Relaxed surfaces of HgCdTeS (R3m)

Miller indices refer to the conventional cell with roughly a = 4.4 Å, c = 21.9 Å. A slab's termination, or an adsorbate's site, needn't be the most stable one. Unless it was free, the lattice is the bulk crystal's, which may come from another functional.

A (11-20) slab with N added as an adsorbate (4 Cd, 4 Hg, 1 N, 4 S and 4 Te atoms, net moment 1 μB), relaxed in RPBE with the first 8 atoms held:
17
Lattice="7.8195 0 0 2.6065 7.3972 0 0 0 21.1519" pbc="T T F"
Te 5.458 6.36 5.604
S 7.841 2.639 6.094
Hg 0.458 0.141 6.348
Cd 5.579 3.705 6.58
S 3.91 2.618 8.197
Cd 1.303 3.327 8.197
Te 9.123 6.24 8.197
Hg 6.516 7.389 8.197
S 7.662 2.557 10.345
Cd 5.125 3.543 10.36
Hg 2.822 7.141 10.515
Te 5.534 6.377 10.693
Cd 9.17 3.928 11.755
N 3.487 3.021 11.896
Hg 5.061 0.423 13.302
S 3.482 2.304 13.346
Te 9.801 6.182 13.259

A (11-20) slab with N added as an adsorbate (4 Cd, 4 Hg, 1 N, 4 S and 4 Te atoms, net moment 1 μB), relaxed in RPBE with the first 8 atoms held:
17
Lattice="7.8195 0 0 2.6065 7.3972 0 0 0 21.1519" pbc="T T F"
Te 5.458 6.36 5.604
S 7.841 2.639 6.094
Hg 0.458 0.141 6.348
Cd 5.579 3.705 6.58
S 3.91 2.618 8.197
Cd 1.303 3.327 8.197
Te 9.123 6.24 8.197
Hg 6.516 7.389 8.197
S 7.731 2.512 10.346
Cd 5.3 3.502 10.265
Hg 2.749 6.97 10.612
Te 5.498 6.352 10.664
Cd 8.965 3.956 11.921
S 3.634 3.153 12.358
N 3.246 1.805 13.226
Hg 4.808 0.402 13.263
Te 9.593 6.266 13.341

A (11-20) slab with N added as an adsorbate (4 Cd, 4 Hg, 1 N, 4 S and 4 Te atoms, net moment 1 μB), relaxed in RPBE with the first 8 atoms held:
17
Lattice="7.8195 0 0 2.6065 7.3972 0 0 0 21.1519" pbc="T T F"
Te 5.458 6.36 5.604
S 7.841 2.639 6.094
Hg 0.458 0.141 6.348
Cd 5.579 3.705 6.58
S 3.91 2.618 8.197
Cd 1.303 3.327 8.197
Te 9.123 6.24 8.197
Hg 6.516 7.389 8.197
S 7.718 2.518 10.299
Cd 5.235 3.522 10.308
Hg 2.848 6.826 10.521
Te 5.584 6.332 10.697
Cd 8.946 3.809 12.003
N 4.355 2.416 12.14
Hg 5.53 0.759 12.713
S 3.105 2.6 13.203
Te 9.753 6.157 13.322

A (11-20) slab with N added as an adsorbate (4 Cd, 4 Hg, 1 N, 4 S and 4 Te atoms, net moment 1 μB), relaxed in RPBE with the first 8 atoms held:
17
Lattice="7.8195 0 0 2.6065 7.3972 0 0 0 21.1519" pbc="T T F"
Te 5.458 6.36 5.604
S 7.841 2.639 6.094
Hg 0.458 0.141 6.348
Cd 5.579 3.705 6.58
S 3.91 2.618 8.197
Cd 1.303 3.327 8.197
Te 9.123 6.24 8.197
Hg 6.516 7.389 8.197
S 7.789 2.58 10.375
Te 5.128 6.147 10.411
Cd 5.16 3.162 10.509
Hg 10.268 7.309 10.683
Cd 1.315 3.665 12.233
Hg 7 6.936 12.244
S 4.275 2.214 12.822
N 2.75 2.412 13.262
Te 9.456 6.282 13.254

A (11-20) slab (4 Cd, 4 Hg, 4 S and 4 Te atoms), relaxed in RPBE with the first 8 atoms held:
16
Lattice="7.8195 0 0 2.6065 7.3972 0 0 0 21.1519" pbc="T T F"
Te 5.458 6.36 5.604
S 7.841 2.639 6.094
Hg 0.458 0.141 6.348
Cd 5.579 3.705 6.58
S 3.91 2.618 8.197
Cd 1.303 3.327 8.197
Te 9.123 6.24 8.197
Hg 6.516 7.389 8.197
S 7.779 2.544 10.396
Cd 5.226 3.335 10.446
Te 5.228 6.259 10.5
Hg 10.332 7.204 10.677
Cd 1.566 3.639 12.043
Hg 4.319 0.197 12.374
S 3.889 2.684 12.556
Te 9.24 6.265 13.174

A (11-20) slab with C added as an adsorbate (1 C, 4 Cd, 4 Hg, 4 S and 4 Te atoms), relaxed in RPBE with the first 8 atoms held:
17
Lattice="7.8195 0 0 2.6065 7.3972 0 0 0 21.1519" pbc="T T F"
Te 5.458 6.36 5.604
S 7.841 2.639 6.094
Hg 0.458 0.141 6.348
Cd 5.579 3.705 6.58
S 3.91 2.618 8.197
Cd 1.303 3.327 8.197
Te 9.123 6.24 8.197
Hg 6.516 7.389 8.197
S 7.697 2.538 10.306
Cd 5.073 3.445 10.432
Hg 2.896 6.967 10.468
Te 5.595 6.276 10.673
Cd 8.844 3.945 11.966
C 4.196 2.299 12.225
Hg 5.502 0.701 12.794
S 2.834 2.328 13.142
Te 9.873 6.142 13.301

A (11-20) slab with C added as an adsorbate (1 C, 4 Cd, 4 Hg, 4 S and 4 Te atoms), relaxed in RPBE with the first 8 atoms held:
17
Lattice="7.8195 0 0 2.6065 7.3972 0 0 0 21.1519" pbc="T T F"
Te 5.458 6.36 5.604
S 7.841 2.639 6.094
Hg 0.458 0.141 6.348
Cd 5.579 3.705 6.58
S 3.91 2.618 8.197
Cd 1.303 3.327 8.197
Te 9.123 6.24 8.197
Hg 6.516 7.389 8.197
Cd 5.627 3.66 9.952
S 7.848 2.514 10.386
Te 5.304 6.362 10.641
Hg 2.476 6.825 10.746
Cd 9.052 3.554 12.422
Hg 4.092 0.667 13.166
Te 9.084 6.311 13.221
C 2.389 2.102 13.771
S 1.925 1.951 15.304

A (11-20) slab with C added as an adsorbate (1 C, 4 Cd, 4 Hg, 4 S and 4 Te atoms), relaxed in RPBE with the first 8 atoms held:
17
Lattice="7.8195 0 0 2.6065 7.3972 0 0 0 21.1519" pbc="T T F"
Te 5.458 6.36 5.604
S 7.841 2.639 6.094
Hg 0.458 0.141 6.348
Cd 5.579 3.705 6.58
S 3.91 2.618 8.197
Cd 1.303 3.327 8.197
Te 9.123 6.24 8.197
Hg 6.516 7.389 8.197
Cd 5.349 3.525 10.214
S 7.726 2.496 10.34
Te 5.488 6.349 10.665
Hg 2.71 6.883 10.653
Cd 8.825 3.98 11.968
S 3.478 2.908 12.114
C 3.143 1.734 13.244
Hg 4.791 0.365 13.386
Te 9.644 6.187 13.383

A (11-20) slab with O added as an adsorbate (4 Cd, 4 Hg, 1 O, 4 S and 4 Te atoms), relaxed in RPBE with the first 8 atoms held:
17
Lattice="7.8195 0 0 2.6065 7.3972 0 0 0 21.1519" pbc="T T F"
Te 5.458 6.36 5.604
S 7.841 2.639 6.094
Hg 0.458 0.141 6.348
Cd 5.579 3.705 6.58
S 3.91 2.618 8.197
Cd 1.303 3.327 8.197
Te 9.123 6.24 8.197
Hg 6.516 7.389 8.197
S 7.707 2.454 10.272
Cd 5.251 3.453 10.398
Te 5.251 6.372 10.569
Hg 10.223 7.047 10.758
Cd 1.517 3.232 11.968
Hg 4.332 0.44 12.414
S 3.907 2.912 12.537
O 8.534 4.706 13.358
Te 9.163 6.518 13.406

A (11-20) slab with O added as an adsorbate (4 Cd, 4 Hg, 1 O, 4 S and 4 Te atoms), relaxed in RPBE with the first 8 atoms held:
17
Lattice="7.8195 0 0 2.6065 7.3972 0 0 0 21.1519" pbc="T T F"
Te 5.458 6.36 5.604
S 7.841 2.639 6.094
Hg 0.458 0.141 6.348
Cd 5.579 3.705 6.58
S 3.91 2.618 8.197
Cd 1.303 3.327 8.197
Te 9.123 6.24 8.197
Hg 6.516 7.389 8.197
S 7.785 2.762 10.437
O 4.289 5.079 10.44
Cd 5.196 3.107 10.525
Te 4.996 6.857 10.58
Hg 7.345 0.094 10.683
Cd 1.8 3.651 12.056
Hg 6.948 7.313 12.56
S 3.946 2.488 12.679
Te 9.389 6.257 13.231

A (11-20) slab with CO added as an adsorbate (1 C, 4 Cd, 4 Hg, 1 O, 4 S and 4 Te atoms), relaxed in RPBE with the first 8 atoms held:
18
Lattice="7.8195 0 0 2.6065 7.3972 0 0 0 21.1519" pbc="T T F"
Te 5.458 6.36 5.604
S 7.841 2.639 6.094
Hg 0.458 0.141 6.348
Cd 5.579 3.705 6.58
S 3.91 2.618 8.197
Cd 1.303 3.327 8.197
Te 9.123 6.24 8.197
Hg 6.516 7.389 8.197
S 7.79 2.536 10.389
Cd 5.23 3.324 10.446
Te 5.229 6.25 10.495
Hg 10.327 7.204 10.666
Cd 1.563 3.574 12.09
Hg 4.332 0.173 12.364
S 3.914 2.664 12.564
Te 9.258 6.241 13.159
C 8.124 2.504 14.952
O 7.766 2.405 16.028

A (11-20) slab with H added as an adsorbate (4 Cd, 1 H, 4 Hg, 4 S and 4 Te atoms, net moment 0.8 μB), relaxed in RPBE with the first 8 atoms held:
17
Lattice="7.8195 0 0 2.6065 7.3972 0 0 0 21.1519" pbc="T T F"
Te 5.458 6.36 5.604
S 7.841 2.639 6.094
Hg 0.458 0.141 6.348
Cd 5.579 3.705 6.58
S 3.91 2.618 8.197
Cd 1.303 3.327 8.197
Te 9.123 6.24 8.197
Hg 6.516 7.389 8.197
Cd 5.277 3.465 10.304
S 7.789 2.708 10.42
Te 4.99 6.363 10.519
Hg 9.787 7.273 11.06
H 3.371 1.557 11.615
Cd 1.438 3.711 12.219
S 3.788 2.626 12.34
Hg 6.851 6.227 12.477
Te 8.881 5.708 14.129

A (11-20) slab with H added as an adsorbate (4 Cd, 1 H, 4 Hg, 4 S and 4 Te atoms), relaxed in RPBE with the first 8 atoms held:
17
Lattice="7.8195 0 0 2.6065 7.3972 0 0 0 21.1519" pbc="T T F"
Te 5.458 6.36 5.604
S 7.841 2.639 6.094
Hg 0.458 0.141 6.348
Cd 5.579 3.705 6.58
S 3.91 2.618 8.197
Cd 1.303 3.327 8.197
Te 9.123 6.24 8.197
Hg 6.516 7.389 8.197
S 7.785 2.524 10.39
Cd 5.199 3.311 10.435
Te 5.355 6.247 10.546
Hg 2.619 7.143 10.587
Cd 1.562 3.655 11.96
S 3.904 2.99 12.615
Hg 3.44 0.445 12.964
Te 9.574 6.207 13.233
H 7.93 6.712 13.178

A (11-20) slab with H added as an adsorbate (4 Cd, 1 H, 4 Hg, 4 S and 4 Te atoms, net moment 0.8 μB), relaxed in RPBE with the first 8 atoms held:
17
Lattice="7.8195 0 0 2.6065 7.3972 0 0 0 21.1519" pbc="T T F"
Te 5.458 6.36 5.604
S 7.841 2.639 6.094
Hg 0.458 0.141 6.348
Cd 5.579 3.705 6.58
S 3.91 2.618 8.197
Cd 1.303 3.327 8.197
Te 9.123 6.24 8.197
Hg 6.516 7.389 8.197
S 7.8 2.532 10.393
Cd 5.211 3.299 10.441
Te 5.343 6.241 10.541
Hg 2.615 7.143 10.582
Cd 1.6 3.649 11.966
S 3.928 2.955 12.621
Hg 3.321 0.428 13.022
H 7.892 6.664 13.103
Te 9.539 6.229 13.215
